Relaxed structures: Pmmn Ag3Sn(001) on P42/mnm MgSb2O6(100)

3 cells of Ag3Sn(001) on 2 of MgSb2O6(100), with [100] along [010]; the film is strained by +2.5% and −2.4% in the plane and +0.0% along its normal. The learned potential PET-MAD placed the film on the substrate, for up to three pairs of terminations. DFT then relaxed up to 6 Å on each side of the interface, with the rest of the substrate held and the rest of the film rigid, and the same atoms of each slab alone.

The strained slab of Pmmn Ag3Sn(001) alone (54 Ag and 18 Sn atoms), relaxed in r2SCAN+rVV10:
72
Lattice="4.6503 0 0 0 18.5075 0 0 0 26.88" pbc="T T F"
Sn 2.401 0.003 6.505
Sn 2.401 6.174 6.506
Sn 2.401 12.343 6.505
Ag 2.401 3.087 6.811
Ag 2.401 9.258 6.811
Ag 2.401 15.426 6.807
Ag 0.075 1.486 7.417
Ag 0.075 4.689 7.416
Ag 0.075 7.659 7.418
Ag 0.075 10.859 7.416
Ag 0.075 13.83 7.416
Ag 0.075 17.023 7.415
Ag 2.4 1.498 9.157
Ag 2.4 4.679 9.155
Ag 2.4 7.668 9.157
Ag 2.4 10.85 9.156
Ag 2.4 13.839 9.156
Ag 2.4 17.017 9.155
Sn 0.075 3.088 9.931
Sn 0.075 9.26 9.932
Sn 0.075 15.428 9.933
Ag 0.075 0.002 9.97
Ag 0.075 6.173 9.971
Ag 0.075 12.344 9.97
Sn 2.399 0.006 11.74
Sn 2.399 6.175 11.74
Sn 2.399 12.344 11.74
Ag 2.4 3.091 11.759
Ag 2.4 9.26 11.759
Ag 2.4 15.43 11.759
Ag 0.073 1.544 12.589
Ag 0.075 4.638 12.592
Ag 0.073 7.713 12.589
Ag 0.075 10.807 12.592
Ag 0.073 13.882 12.589
Ag 0.075 16.976 12.592
Ag 2.4 1.553 14.29
Ag 2.399 4.629 14.29
Ag 2.4 7.722 14.29
Ag 2.399 10.798 14.29
Ag 2.4 13.891 14.29
Ag 2.399 16.967 14.29
Ag 0.074 0.007 15.122
Sn 0.074 3.091 15.14
Ag 0.074 6.176 15.122
Sn 0.074 9.26 15.14
Ag 0.074 12.345 15.122
Sn 0.074 15.429 15.14
Sn 2.399 0.005 16.89
Ag 2.398 3.09 16.933
Sn 2.399 6.174 16.89
Ag 2.398 9.259 16.933
Sn 2.399 12.344 16.89
Ag 2.398 15.428 16.933
Ag 0.075 1.579 17.721
Ag 0.076 4.599 17.722
Ag 0.075 7.749 17.721
Ag 0.076 10.768 17.722
Ag 0.075 13.918 17.721
Ag 0.076 16.938 17.722
Ag 2.401 1.592 19.481
Ag 2.402 4.589 19.483
Ag 2.401 7.762 19.481
Ag 2.402 10.758 19.483
Ag 2.401 13.931 19.481
Ag 2.402 16.928 19.483
Ag 0.076 0.006 20.099
Ag 0.076 6.175 20.099
Ag 0.076 12.344 20.099
Sn 0.074 3.094 20.353
Sn 0.074 9.263 20.353
Sn 0.074 15.432 20.353
